Relaxed point defects in Ga4SnSb2Se (I-42m)

Each is one defect in a periodic cell, named by the atoms that it adds and removes. Nearby atoms may have rearranged, and its site needn't be the most stable one. Unless it was free, the lattice is the bulk crystal's, which may come from another functional.

One interstitial Se atom (Ga24Sb12Se7Sn6, charge -2), loosely relaxed in r2SCAN:
49
Lattice="3.0301 -9.0904 -6.0732 3.0301 9.0904 -6.0732 9.0904 -3.0301 6.0732" pbc="T T T"
Sb 8.664 -0.011 -9.545
Sb 6.037 -3.102 -9.139
Ga 10.341 -1.458 -8.148
Ga 7.587 -4.558 -7.557
Ga 4.59 4.6 -7.588
Ga 7.633 1.337 -7.522
Ga 4.56 -1.714 -7.438
Sn 9.171 -2.846 -6.273
Se 6.096 -6.062 -6.141
Sn 3.084 3.011 -6.139
Se 6.064 -0.078 -6.025
Se 11.914 -0.472 -5.213
Ga 4.254 7.418 -4.907
Ga 10.883 -4.168 -4.825
Ga 7.627 4.352 -4.83
Ga 4.635 -4.627 -4.633
Ga 7.664 -1.489 -4.572
Ga 4.567 1.483 -4.593
Ga 13.837 -1.482 -4.255
Ga 10.764 1.424 -4.339
Ga 7.81 -7.724 -4.2
Sb 9.268 -5.632 -3.396
Sb 6.08 -3.016 -3.06
Sb 6.083 3.031 -3.076
Sb 2.996 0.009 -3.046
Sb 3.229 -5.99 -2.854
Sb 12.31 -3.097 -2.876
Sb 9.061 0.023 -2.897
Ga 10.628 -7.366 -1.903
Se 8.409 -8.373 -1.845
Ga 7.652 -4.59 -1.584
Ga 10.437 4.662 -1.552
Ga 10.632 -1.577 -1.505
Ga 4.523 -1.506 -1.511
Ga 1.514 1.608 -1.5
Ga 7.508 1.543 -1.437
Sn 11.95 -11.995 -0.088
Sn 6.311 -6.331 -0.064
Se 9.112 3.065 -0.055
Sn 12.038 -6.259 0.027
Se 3.029 -3.064 -0.044
Se 9.139 -3.098 -0.028
Sn 6.037 -0.019 0.049
Ga 7.613 -1.61 1.382
Ga 10.615 1.479 1.402
Ga 10.609 -4.586 1.473
Sb 5.949 -3.1 2.794
Sb 9.096 -0.036 2.902
Sb 9.09 -5.95 3.147

One interstitial Se atom (Ga24Sb12Se7Sn6, charge -1, atomic moments summing to 0.6 μB), loosely relaxed in r2SCAN:
49
Lattice="3.0301 -9.0904 -6.0732 3.0301 9.0904 -6.0732 9.0904 -3.0301 6.0732" pbc="T T T"
Sb 8.748 -0.023 -9.464
Sb 6.04 -3.042 -9.172
Ga 10.399 -1.528 -8.122
Ga 7.548 -4.546 -7.587
Ga 4.592 4.584 -7.608
Ga 4.559 -1.625 -7.498
Ga 7.611 1.388 -7.541
Sn 9.139 -2.886 -6.273
Sn 3.081 3.016 -6.154
Se 6.127 -6.088 -6.137
Se 6.059 -0.047 -6.066
Se 11.745 -0.511 -5.123
Ga 4.327 7.471 -4.909
Ga 10.787 -4.279 -4.821
Ga 7.594 4.391 -4.81
Ga 4.68 -4.623 -4.647
Ga 7.648 -1.483 -4.603
Ga 4.561 1.489 -4.612
Ga 13.823 -1.485 -4.357
Ga 10.649 1.501 -4.295
Ga 7.782 -7.714 -4.233
Sb 9.264 -5.745 -3.274
Sb 6.106 -3.026 -3.061
Sb 3.031 -0.01 -3.057
Sb 6.055 3.05 -3.087
Sb 12.225 -3.066 -2.952
Sb 3.202 -5.99 -2.927
Sb 8.992 0.033 -2.886
Ga 10.704 -7.442 -1.837
Se 8.495 -8.457 -1.574
Ga 10.452 4.634 -1.561
Ga 7.649 -4.57 -1.54
Ga 4.547 -1.523 -1.511
Ga 10.599 -1.545 -1.514
Ga 1.554 1.587 -1.527
Ga 7.462 1.568 -1.425
Sn 11.977 -12.009 -0.134
Sn 6.245 -6.271 -0.053
Se 3.03 -3.06 -0.065
Se 9.096 3.065 -0.067
Sn 12.109 -6.218 0.009
Se 9.166 -3.097 -0.032
Sn 6.044 -0.036 0.063
Ga 7.656 -1.602 1.378
Ga 10.634 1.512 1.378
Ga 10.643 -4.592 1.461
Sb 6 -3.11 2.78
Sb 9.151 -0.031 2.884
Sb 9.111 -5.95 3.13

One interstitial Sb atom (Ga24Sb13Se6Sn6, charge +1), loosely relaxed in r2SCAN:
49
Lattice="3.0301 -9.0904 -6.0732 3.0301 9.0904 -6.0732 9.0904 -3.0301 6.0732" pbc="T T T"
Sb 8.97 -0.065 -9.117
Sb 6.025 3.003 -9.148
Sb 6.19 -3.037 -8.851
Ga 4.571 4.634 -7.695
Ga 10.508 -1.597 -7.615
Ga 7.532 1.527 -7.577
Ga 7.608 -4.711 -7.41
Ga 4.674 -1.429 -7.337
Se 6.09 -6.137 -5.974
Sn 3.042 -3.059 -5.998
Sn 9.031 -3.054 -6.023
Se 11.895 -0.163 -5.953
Se 6.078 0.152 -5.962
Ga 7.533 4.624 -4.707
Ga 4.586 -4.603 -4.554
Ga 10.58 -4.581 -4.579
Ga 13.551 -1.556 -4.577
Ga 7.509 -1.484 -4.6
Ga 10.512 1.481 -4.591
Ga 4.474 1.6 -4.564
Ga 4.443 7.486 -4.635
Ga 7.549 -7.649 -4.504
Sb 12.517 -6.674 -3.155
Sb 6.014 3.126 -3.136
Sb 6.096 -3.066 -3.022
Sb 12.15 -3.129 -2.98
Sb 3.068 -0.017 -3.029
Sb 9.035 -0.027 -3.046
Sb 9.125 -6.198 -2.94
Ga 10.563 4.687 -1.782
Ga 7.512 1.59 -1.671
Ga 10.549 -1.581 -1.573
Ga 7.654 -4.536 -1.475
Ga 4.604 -1.531 -1.491
Ga 1.666 1.348 -1.287
Ga 10.448 -7.797 -1.152
Se 8.956 3.276 -0.475
Sn 12.187 -0.055 -0.231
Se 2.988 -2.999 -0.081
Sn 6.075 0.123 -0.059
Sn 6.049 -6.042 -0.044
Se 9.118 -2.986 0
Sn 12.004 5.987 -0.017
Ga 10.525 1.686 0.722
Ga 7.629 -1.375 1.391
Ga 10.594 -4.492 1.466
Sb 6.01 -2.882 2.844
Sb 9.048 -6.038 2.927
Sb 8.995 -0.283 3.42

One interstitial Sb atom (Ga24Sb13Se6Sn6, charge +3), relaxed in r2SCAN:
49
Lattice="3.0301 -9.0904 -6.0732 3.0301 9.0904 -6.0732 9.0904 -3.0301 6.0732" pbc="T T T"
Sb 6.131 -2.981 -9.081
Sb 9.058 -0.001 -9.128
Ga 10.585 -1.529 -7.631
Ga 7.58 1.547 -7.599
Ga 4.585 4.604 -7.641
Ga 7.524 -4.644 -7.533
Ga 4.727 -1.329 -7.392
Sn 8.936 -2.941 -6.167
Sn 3.179 2.918 -6.214
Se 6.055 -6.127 -6.11
Sn 9.087 3.026 -6.07
Se 6.039 6.04 -6.105
Sn 3.016 -3.065 -6.021
Se 11.998 -0.147 -5.979
Se 6.163 0.102 -5.971
Ga 10.476 -4.475 -4.752
Ga 7.54 -7.657 -4.664
Ga 4.578 7.603 -4.691
Ga 4.614 -4.656 -4.631
Ga 13.658 -1.564 -4.618
Ga 10.582 1.485 -4.584
Ga 7.545 4.574 -4.636
Ga 7.542 -1.492 -4.531
Ga 4.581 1.512 -4.544
Sb 3.01 -6.074 -3.074
Sb 6.044 -3.084 -3.061
Sb 3.036 -0.037 -3.076
Sb 9.024 -6.143 -3.016
Sb 12.1 -3.002 -2.994
Sb 9.083 -0.002 -3.023
Sb 6.057 3.074 -3.05
Sb 12.142 -6.091 -2.938
Ga 10.545 4.505 -1.567
Ga 7.575 -4.532 -1.466
Ga 4.496 -1.603 -1.53
Ga 10.505 -1.532 -1.453
Ga 1.562 1.458 -1.497
Ga 7.555 1.533 -1.545
Ga 10.401 -7.804 -1.335
Sn 6.03 -0.026 -0.109
Se 9.042 3.018 -0.104
Sn 12.07 6.011 -0.084
Se 9.062 -3.023 -0.017
Ga 10.733 1.375 1.343
Ga 10.53 -4.486 1.446
Ga 7.517 -1.532 1.404
Sb 9.074 -6.067 2.989
Sb 6.033 -3.033 3
Sb 9.061 -0.087 3.057

One interstitial Sb atom (Ga24Sb13Se6Sn6, charge -1), relaxed in r2SCAN:
49
Lattice="3.0301 -9.0904 -6.0732 3.0301 9.0904 -6.0732 9.0904 -3.0301 6.0732" pbc="T T T"
Sb 6.008 -3.182 -9.357
Ga 4.457 -1.521 -8.091
Ga 7.737 1.618 -7.818
Ga 7.438 -4.438 -7.561
Ga 10.631 -1.487 -7.596
Ga 4.653 4.499 -7.587
Sb 5.481 0.643 -7.063
Sn 3.143 -2.861 -6.234
Se 6.083 -6.03 -6.083
Sn 8.929 -2.873 -6.137
Sn 3.275 2.808 -6.071
Sn 15.085 -3.043 -5.988
Sn 9.099 2.917 -6.019
Ga 10.386 -4.552 -4.825
Se 5.7 -0.51 -4.784
Ga 7.642 -7.562 -4.653
Ga 4.678 -4.353 -4.727
Ga 13.575 -1.453 -4.579
Ga 10.675 1.435 -4.56
Ga 7.581 4.52 -4.594
Ga 4.574 7.516 -4.623
Ga 7.803 -1.561 -4.2
Ga 4.495 1.589 -4.075
Sb 11.88 -3.049 -3.323
Sb 6.146 -9.115 -3.164
Sb 3.145 -5.907 -3.244
Sb 9.108 -6.061 -3.045
Sb 6.164 -3.164 -2.857
Sb 2.886 -0.008 -2.789
Sb 9.3 0.036 -2.806
Sb 6.122 3.17 -2.844
Ga 10.671 -7.542 -1.501
Ga 4.577 -1.559 -1.462
Ga 7.659 1.564 -1.458
Ga 10.622 4.522 -1.504
Ga 10.712 -1.685 -1.387
Ga 1.401 1.575 -1.357
Ga 7.657 -4.671 -1.332
Se 9.117 -9.072 -0.059
Se 3.084 -3.063 0.001
Sn 6.132 -0.009 -0.037
Se 9.062 3.082 -0.012
Se 9.114 -3.07 0.075
Ga 10.58 1.376 1.184
Ga 10.688 -4.534 1.502
Ga 7.613 -1.519 1.519
Sb 9.147 -6.091 3.045
Sb 6.077 -3.052 3.032
Sb 9.134 0.029 3.02

One interstitial Sb atom (Ga24Sb13Se6Sn6, charge -3), relaxed in r2SCAN:
49
Lattice="3.0301 -9.0904 -6.0732 3.0301 9.0904 -6.0732 9.0904 -3.0301 6.0732" pbc="T T T"
Sb 5.903 -2.931 -9.263
Sb 8.843 -0.946 -8.598
Ga 7.441 -4.365 -7.678
Ga 4.651 4.554 -7.665
Ga 4.501 -1.444 -7.567
Ga 7.877 1.315 -7.598
Ga 11.745 -2.233 -6.526
Se 6.012 -5.871 -6.295
Sn 9.051 -2.891 -6.197
Sn 3.135 -8.818 -6.104
Se 6.057 0.071 -6.066
Ga 7.399 4.346 -4.916
Ga 4.535 7.573 -4.768
Ga 4.544 -4.559 -4.681
Ga 6.797 -7.805 -4.556
Ga 10.405 -4.628 -4.642
Ga 7.54 -1.434 -4.638
Ga 4.502 1.539 -4.636
Ga 13.726 -1.445 -4.441
Ga 10.653 1.677 -4.34
Sb 8.885 -6.279 -3.188
Sb 6.066 -3.024 -3.111
Sb 12.087 -3.049 -3.125
Sb 3 0.032 -3.076
Sb 5.965 3.123 -3.088
Sb 3.262 -6.134 -2.959
Sb 9.02 0.072 -3.004
Sb 12.084 3.224 -2.79
Sb 8.609 -9.876 -2.744
Ga 7.663 -4.555 -1.624
Ga 4.587 -1.473 -1.569
Ga 10.674 -1.457 -1.609
Ga 1.54 1.715 -1.639
Ga 10.496 -7.519 -1.492
Ga 7.457 1.598 -1.498
Ga 10.422 4.897 -1.35
Se 9.252 -3.06 -0.212
Sn 6.229 -6.112 -0.06
Se 3.061 -3.028 -0.136
Sn 12.147 0.079 -0.073
Sn 12.078 -6.032 -0.017
Se 9.009 3.066 -0.03
Sn 5.858 0.169 0.05
Se 9.314 -8.783 0.52
Ga 7.629 -1.551 1.037
Ga 10.48 1.522 1.383
Ga 10.538 -4.553 1.498
Sb 6.242 -3.363 2.422
Sb 8.929 0.011 2.922

One interstitial Sb atom (Ga24Sb13Se6Sn6, charge +2, atomic moments summing to 0.6 μB), relaxed in r2SCAN:
49
Lattice="3.0301 -9.0904 -6.0732 3.0301 9.0904 -6.0732 9.0904 -3.0301 6.0732" pbc="T T T"
Sb 9.045 -0.019 -9.127
Sb 6.021 2.996 -9.14
Sb 6.122 -2.991 -9.035
Ga 4.569 4.612 -7.654
Ga 10.563 -1.572 -7.631
Ga 7.572 1.542 -7.593
Ga 7.515 -4.669 -7.516
Ga 4.696 -1.375 -7.34
Sn 3.154 2.94 -6.217
Se 6.064 -6.134 -6.054
Sn 8.963 -3.006 -6.145
Sn 3.033 -3.073 -6.018
Se 11.95 -0.192 -5.96
Se 6.172 0.115 -5.967
Ga 10.517 -4.521 -4.712
Ga 7.532 4.599 -4.665
Ga 4.541 7.58 -4.681
Ga 7.563 -7.648 -4.61
Ga 4.589 -4.653 -4.598
Ga 13.613 -1.591 -4.595
Ga 7.548 -1.516 -4.557
Ga 4.572 1.524 -4.561
Ga 10.56 1.465 -4.588
Sb 6.052 -3.077 -3.052
Sb 3.043 -0.02 -3.068
Sb 6.038 3.096 -3.085
Sb 12.162 -6.182 -3.041
Sb 12.1 -3.042 -2.959
Sb 9.06 -0.021 -3.033
Sb 9.039 -6.155 -2.948
Ga 10.552 4.534 -1.664
Ga 7.558 1.572 -1.604
Ga 4.535 -1.559 -1.528
Ga 10.51 -1.529 -1.467
Ga 7.584 -4.505 -1.447
Ga 1.585 1.44 -1.441
Ga 10.433 -7.811 -1.239
Se 9.068 3.069 -0.261
Se 3.007 -3.023 -0.063
Sn 6.058 0.043 -0.109
Sn 12.039 5.999 -0.084
Sn 6.053 -6.058 -0.005
Se 9.079 -3 0.01
Ga 10.698 1.45 1.275
Ga 10.565 -4.496 1.446
Ga 7.547 -1.46 1.401
Sb 9.076 -6.066 2.949
Sb 6.038 -2.987 2.937
Sb 9.083 -0.095 3.125

One interstitial Sb atom (Ga24Sb13Se6Sn6, charge -2, atomic moments summing to 0.5 μB), loosely relaxed in r2SCAN:
49
Lattice="3.0301 -9.0904 -6.0732 3.0301 9.0904 -6.0732 9.0904 -3.0301 6.0732" pbc="T T T"
Sb 5.891 -2.977 -9.222
Sb 8.937 -0.913 -8.657
Ga 7.433 -4.417 -7.639
Ga 4.5 -1.424 -7.581
Ga 7.871 1.288 -7.572
Ga 4.656 4.54 -7.636
Ga 11.784 -2.151 -6.503
Se 5.988 -5.932 -6.261
Sn 9.044 -2.873 -6.231
Sn 3.067 -8.835 -6.087
Se 6.036 0.081 -6.089
Ga 7.393 4.369 -4.873
Ga 4.55 -4.555 -4.679
Ga 7.535 -1.421 -4.65
Ga 4.46 7.525 -4.746
Ga 6.848 -7.849 -4.552
Ga 10.381 -4.589 -4.639
Ga 4.48 1.553 -4.633
Ga 13.732 -1.378 -4.411
Ga 10.621 1.707 -4.332
Sb 8.859 -6.276 -3.194
Sb 12.076 -3.019 -3.151
Sb 6.073 -3.014 -3.121
Sb 2.994 0.03 -3.075
Sb 5.953 3.107 -3.074
Sb 8.993 0.085 -3.009
Sb 3.286 -6.116 -2.933
Sb 8.705 -9.842 -2.771
Sb 12.136 3.193 -2.82
Ga 7.643 -4.551 -1.624
Ga 4.565 -1.493 -1.568
Ga 10.643 -1.455 -1.629
Ga 1.51 1.684 -1.633
Ga 10.509 -7.489 -1.502
Ga 7.455 1.609 -1.477
Ga 10.486 4.803 -1.402
Se 9.28 -3.099 -0.231
Sn 6.201 -6.097 -0.056
Se 3.024 -3.013 -0.104
Sn 12.111 0.073 -0.086
Se 9 3.121 -0.056
Sn 12.102 -6.025 -0.027
Sn 5.876 0.107 0.053
Se 9.309 -8.73 0.508
Ga 7.672 -1.6 1.02
Ga 10.473 1.542 1.374
Ga 10.57 -4.558 1.486
Sb 6.254 -3.364 2.451
Sb 8.932 0.009 2.912

One interstitial Sn atom (Ga24Sb12Se6Sn7, charge +2), relaxed in r2SCAN:
49
Lattice="3.0301 -9.0904 -6.0732 3.0301 9.0904 -6.0732 9.0904 -3.0301 6.0732" pbc="T T T"
Sb 6.121 -3.016 -9.109
Ga 10.583 -1.52 -7.638
Ga 7.588 1.541 -7.599
Ga 4.59 4.59 -7.636
Ga 7.518 -4.645 -7.55
Ga 4.684 -1.388 -7.398
Sn 8.925 -2.933 -6.198
Sn 3.174 2.909 -6.221
Se 6.043 -6.113 -6.107
Sn 9.087 3.03 -6.07
Sn 3.016 -3.056 -6.008
Se 12.011 -0.124 -6.005
Se 6.148 0.089 -6.006
Ga 7.543 -7.626 -4.661
Ga 10.43 -4.417 -4.713
Ga 4.577 7.576 -4.665
Ga 4.602 -4.623 -4.616
Ga 7.539 -1.484 -4.561
Ga 13.646 -1.544 -4.616
Ga 4.581 1.495 -4.564
Ga 10.587 1.483 -4.587
Ga 7.539 4.558 -4.621
Sb 6.036 -9.085 -3.073
Sb 3.025 -6.073 -3.073
Sb 6.057 -3.065 -3.057
Sb 3.033 -0.03 -3.065
Sb 12.097 3.017 -3.065
Sb 9.062 6.041 -3.062
Sb 9.015 -6.115 -3.033
Sn 12.122 -6.079 -3.019
Sb 12.1 -2.996 -3.02
Sb 9.081 -0.009 -3.028
Sb 6.053 3.047 -3.043
Ga 7.576 -4.522 -1.463
Ga 4.509 -1.583 -1.528
Ga 10.52 -1.543 -1.469
Ga 1.542 1.461 -1.497
Ga 7.563 1.521 -1.527
Ga 10.547 4.5 -1.533
Ga 10.45 -7.753 -1.345
Sn 6.034 -0.029 -0.082
Se 9.046 3.008 -0.079
Sn 12.08 6.01 -0.054
Se 3.02 -3.051 -0.031
Se 9.073 -3.029 -0.006
Ga 7.522 -1.547 1.426
Ga 10.763 1.341 1.372
Ga 10.542 -4.508 1.473
Sb 9.068 -0.09 3.032

One interstitial Sn atom (Ga24Sb12Se6Sn7, charge +4), relaxed in r2SCAN:
49
Lattice="3.0301 -9.0904 -6.0732 3.0301 9.0904 -6.0732 9.0904 -3.0301 6.0732" pbc="T T T"
Sb 6.2 -3.091 -8.994
Ga 7.818 2.131 -8.129
Ga 10.465 -1.441 -7.576
Ga 4.472 4.712 -7.593
Ga 7.712 -4.674 -7.523
Sn 5.296 1.375 -7.353
Ga 4.595 -1.852 -7.303
Se 6.182 -6.143 -6.124
Se 12.02 -0.034 -6.15
Sn 9.217 -3.136 -6.031
Sn 3.132 2.95 -6.033
Se 5.983 6.075 -6.028
Se 5.92 -0.521 -5.566
Ga 5.029 -4.456 -4.742
Ga 13.555 -1.457 -4.678
Ga 10.577 1.461 -4.672
Ga 7.732 -7.59 -4.624
Ga 10.813 -4.673 -4.616
Ga 7.493 4.591 -4.616
Ga 4.507 7.609 -4.56
Ga 7.837 -1.712 -4.362
Ga 4.582 1.308 -4.324
Sb 2.891 -5.549 -3.509
Sb 6.049 -8.972 -3.14
Sb 9.189 -6.055 -3.016
Sb 9.235 -0.029 -2.982
Sb 6.161 2.954 -3.033
Sb 11.918 3.085 -3.041
Sb 8.956 6.105 -3.039
Sb 6.13 -3.03 -2.862
Sb 2.897 -0.054 -2.887
Sb 12.232 -3.127 -2.829
Ga 10.558 -7.726 -1.527
Ga 7.678 1.446 -1.488
Ga 10.41 4.568 -1.48
Ga 7.74 -4.56 -1.423
Ga 10.63 -1.584 -1.393
Ga 4.462 -1.545 -1.41
Ga 1.447 1.549 -1.396
Sn 6.05 -5.958 -0.009
Sn 6.141 -0.078 -0.042
Se 9.204 2.894 0.034
Sn 12.033 5.995 -0.012
Se 9.137 -3.075 0.06
Sn 11.91 -6.31 0.2
Ga 7.579 -1.622 1.479
Ga 10.523 -4.553 1.595
Ga 10.685 1.51 1.633
Sb 9.094 -0.083 3.01

One interstitial Sn atom (Ga24Sb12Se6Sn7, charge -2), relaxed in r2SCAN:
49
Lattice="3.0301 -9.0904 -6.0732 3.0301 9.0904 -6.0732 9.0904 -3.0301 6.0732" pbc="T T T"
Sb 5.939 -3.286 -9.48
Ga 4.447 -1.565 -8.18
Ga 7.692 1.687 -7.772
Ga 7.383 -4.383 -7.592
Ga 10.594 -1.442 -7.572
Ga 4.689 4.531 -7.572
Sn 5.517 0.534 -7.101
Sn 3.148 -2.853 -6.266
Sn 3.572 2.546 -6.207
Se 6.083 -6.029 -6.092
Sn 8.848 -2.805 -6.139
Sn 9.108 2.925 -5.983
Sn 15.066 -3.03 -5.944
Ga 10.308 -4.506 -4.88
Ga 4.686 -4.338 -4.753
Ga 7.632 -7.57 -4.656
Se 5.698 -0.504 -4.744
Ga 7.592 4.545 -4.576
Ga 4.54 7.521 -4.558
Ga 13.546 -1.43 -4.548
Ga 10.672 1.438 -4.513
Ga 7.79 -1.539 -4.134
Ga 4.541 1.554 -4.001
Sb 3.153 -5.862 -3.259
Sb 11.835 -3.065 -3.348
Sb 6.108 -9.057 -3.13
Sb 9.117 -6.063 -3.06
Sb 12.159 3.024 -2.975
Sb 9.085 6.084 -3.014
Sb 6.181 -3.203 -2.843
Sb 2.888 -0.026 -2.754
Sb 6.114 3.221 -2.825
Sb 9.305 0.052 -2.736
Ga 10.715 -7.557 -1.548
Ga 4.613 -1.574 -1.455
Ga 10.569 4.559 -1.464
Ga 10.715 -1.719 -1.36
Ga 7.65 1.621 -1.445
Ga 7.672 -4.704 -1.316
Ga 1.375 1.563 -1.342
Se 9.107 -9.042 -0.05
Se 3.097 -3.033 0.033
Sn 6.149 0.001 -0.035
Se 9.004 3.15 -0.001
Se 9.108 -3.087 0.106
Ga 10.634 1.214 0.866
Ga 10.703 -4.55 1.518
Ga 7.62 -1.498 1.549
Sb 9.214 0.034 2.975

One interstitial Sn atom (Ga24Sb12Se6Sn7, charge -4), loosely relaxed in r2SCAN:
49
Lattice="3.0301 -9.0904 -6.0732 3.0301 9.0904 -6.0732 9.0904 -3.0301 6.0732" pbc="T T T"
Sb 5.895 -2.944 -9.264
Sb 8.939 -0.786 -8.736
Ga 7.498 -4.317 -7.682
Ga 4.628 4.53 -7.66
Ga 4.483 -1.45 -7.582
Ga 7.822 1.295 -7.589
Ga 11.835 -2.192 -6.613
Se 6.032 -5.812 -6.312
Sn 9.13 -2.799 -6.262
Sn 3.132 -8.775 -6.12
Se 6.039 0.055 -6.052
Se 12.276 0.345 -5.537
Ga 7.409 4.374 -4.886
Ga 4.458 7.588 -4.761
Ga 4.547 -4.555 -4.675
Ga 10.354 -4.606 -4.663
Ga 6.776 -7.779 -4.595
Ga 7.567 -1.445 -4.636
Ga 4.496 1.542 -4.615
Ga 13.699 -1.413 -4.48
Ga 10.6 1.703 -4.292
Sb 8.871 -6.298 -3.192
Sb 12.081 -3.044 -3.155
Sb 6.077 -3.033 -3.094
Sb 3.017 0.016 -3.05
Sb 5.98 3.11 -3.06
Sb 3.241 -6.137 -2.962
Sb 8.984 0.067 -2.949
Sn 8.761 -9.828 -2.822
Sb 12.083 3.218 -2.753
Ga 7.642 -4.606 -1.609
Ga 10.671 -1.484 -1.607
Ga 1.571 1.729 -1.635
Ga 10.481 -7.551 -1.486
Ga 4.564 -1.521 -1.519
Ga 7.407 1.568 -1.41
Ga 10.417 4.907 -1.358
Se 9.31 -3.151 -0.242
Se 3 -3.034 -0.111
Sn 12.128 0.063 -0.062
Sn 6.179 -6.132 -0.043
Sn 12.074 -6.046 -0.017
Se 8.971 3.056 -0.014
Sn 5.832 0.094 0.146
Ga 7.699 -1.597 0.99
Ga 10.463 1.519 1.383
Ga 10.556 -4.586 1.529
Sb 6.308 -3.39 2.391
Sb 8.944 -0.012 2.918

One interstitial Sn atom (Ga24Sb12Se6Sn7, charge +1, atomic moments summing to 0.6 μB), relaxed in r2SCAN:
49
Lattice="3.0301 -9.0904 -6.0732 3.0301 9.0904 -6.0732 9.0904 -3.0301 6.0732" pbc="T T T"
Sb 6.124 -3.022 -9.075
Sb 6.048 3.006 -9.137
Ga 10.571 -1.541 -7.632
Ga 7.592 1.542 -7.587
Ga 4.583 4.588 -7.632
Ga 7.518 -4.655 -7.533
Ga 4.685 -1.398 -7.388
Sn 8.956 -2.976 -6.171
Sn 3.139 2.951 -6.193
Se 6.049 -6.128 -6.082
Sn 9.091 3.035 -6.06
Sn 3.039 -3.059 -6.036
Se 11.988 -0.156 -5.98
Se 6.164 0.103 -5.994
Ga 10.483 -4.473 -4.715
Ga 4.564 7.562 -4.651
Ga 7.56 -7.62 -4.634
Ga 4.585 -4.636 -4.616
Ga 13.628 -1.567 -4.602
Ga 7.545 -1.504 -4.575
Ga 4.56 1.501 -4.581
Ga 10.582 1.469 -4.58
Ga 7.528 4.568 -4.626
Sb 6.038 -9.089 -3.067
Sn 12.113 -6.097 -3.058
Sb 6.052 -3.066 -3.061
Sb 3.029 -0.027 -3.067
Sb 6.027 3.055 -3.069
Sb 9.018 -6.112 -2.987
Sb 12.099 -3.007 -2.984
Sb 9.066 -0.022 -3.038
Ga 7.553 1.537 -1.584
Ga 10.549 4.511 -1.603
Ga 7.569 -4.508 -1.455
Ga 4.526 -1.559 -1.528
Ga 10.525 -1.524 -1.464
Ga 1.54 1.431 -1.47
Ga 10.455 -7.767 -1.308
Se 9.062 3.034 -0.208
Sn 6.055 0.011 -0.083
Sn 12.063 5.988 -0.051
Se 3.024 -3.034 -0.042
Se 9.079 -3.012 0.007
Ga 10.563 -4.521 1.445
Ga 7.542 -1.505 1.428
Ga 10.706 1.406 1.36
Sb 9.083 -6.072 2.986
Sb 6.034 -3.016 2.978
Sb 9.088 -0.097 3.08

One interstitial Sn atom (Ga24Sb12Se6Sn7, charge +3, atomic moments summing to 0.6 μB), relaxed in r2SCAN:
49
Lattice="3.0301 -9.0904 -6.0732 3.0301 9.0904 -6.0732 9.0904 -3.0301 6.0732" pbc="T T T"
Sb 6.193 -3.055 -9.01
Ga 7.802 2.085 -8.084
Ga 10.491 -1.444 -7.566
Ga 4.486 4.662 -7.572
Ga 7.682 -4.664 -7.528
Ga 4.554 -1.751 -7.41
Sn 5.218 1.398 -7.389
Se 6.171 -6.13 -6.112
Sn 15.078 -3.051 -6.07
Se 12.039 -0.016 -6.137
Sn 9.177 -3.108 -6.035
Sn 3.112 2.932 -5.972
Se 6.001 6.061 -6.023
Se 5.934 -0.506 -5.6
Ga 4.943 -4.384 -4.823
Ga 13.566 -1.428 -4.664
Ga 7.712 -7.591 -4.618
Ga 10.764 -4.663 -4.634
Ga 10.579 1.446 -4.635
Ga 7.509 4.58 -4.597
Ga 4.518 7.611 -4.579
Ga 7.778 -1.724 -4.337
Ga 4.599 1.279 -4.327
Sb 2.948 -5.591 -3.45
Sb 6.047 -8.988 -3.121
Sb 9.18 -6.067 -3.017
Sb 9.201 -0.034 -2.965
Sb 6.148 2.955 -3.019
Sb 11.953 3.057 -3.023
Sb 8.982 6.097 -3.022
Sb 6.121 -3.105 -2.86
Sb 12.18 -3.055 -2.931
Sb 2.942 -0.11 -2.889
Ga 10.574 -7.72 -1.536
Ga 7.663 1.458 -1.471
Ga 10.46 4.573 -1.469
Ga 7.726 -4.599 -1.397
Ga 4.51 -1.584 -1.397
Ga 10.615 -1.576 -1.374
Ga 1.499 1.513 -1.417
Sn 6.053 -6.001 0.023
Sn 6.141 -0.076 -0.012
Se 9.191 2.923 0.035
Sn 11.963 -6.223 0.075
Se 9.143 -3.091 0.067
Ga 7.604 -1.618 1.493
Ga 10.552 -4.592 1.578
Ga 10.676 1.54 1.627
Sb 9.125 -0.082 3.021

One interstitial Sn atom (Ga24Sb12Se6Sn7, charge -3, atomic moments summing to 0.5 μB), loosely relaxed in r2SCAN:
49
Lattice="3.0301 -9.0904 -6.0732 3.0301 9.0904 -6.0732 9.0904 -3.0301 6.0732" pbc="T T T"
Sb 5.899 -2.966 -9.238
Sb 8.966 -0.722 -8.799
Ga 7.477 -4.354 -7.642
Ga 4.49 -1.434 -7.589
Ga 7.802 1.301 -7.584
Ga 4.627 4.523 -7.646
Ga 11.811 -2.142 -6.601
Se 5.996 -5.864 -6.29
Sn 9.114 -2.788 -6.285
Sn 3.067 -8.836 -6.108
Se 6.037 0.062 -6.068
Ga 7.402 4.356 -4.856
Ga 4.433 7.544 -4.75
Ga 10.34 -4.554 -4.655
Ga 4.561 -4.543 -4.67
Ga 6.91 -7.783 -4.605
Ga 7.565 -1.439 -4.642
Ga 4.486 1.543 -4.611
Ga 13.698 -1.39 -4.458
Ga 10.605 1.71 -4.308
Sb 8.894 -6.273 -3.185
Sb 12.074 -3.028 -3.155
Sb 6.076 -3.015 -3.091
Sb 3.249 -6.114 -2.955
Sb 3.005 0.016 -3.047
Sb 8.99 0.075 -2.97
Sb 5.959 3.097 -3.043
Sn 8.782 -9.78 -2.817
Sb 12.117 3.2 -2.788
Ga 7.621 -4.602 -1.615
Ga 10.64 -1.487 -1.61
Ga 1.523 1.694 -1.622
Ga 10.503 -7.528 -1.491
Ga 4.542 -1.526 -1.512
Ga 7.433 1.58 -1.423
Ga 10.442 4.826 -1.401
Se 9.294 -3.167 -0.238
Se 2.987 -3.046 -0.086
Sn 12.106 0.052 -0.072
Sn 6.163 -6.135 -0.049
Sn 12.102 -6.04 -0.025
Se 8.978 3.101 -0.029
Sn 5.891 0.045 0.121
Se 9.261 -8.728 0.526
Ga 7.711 -1.651 1.021
Ga 10.48 1.54 1.378
Ga 10.58 -4.586 1.507
Sb 6.256 -3.377 2.44
Sb 8.951 0 2.9
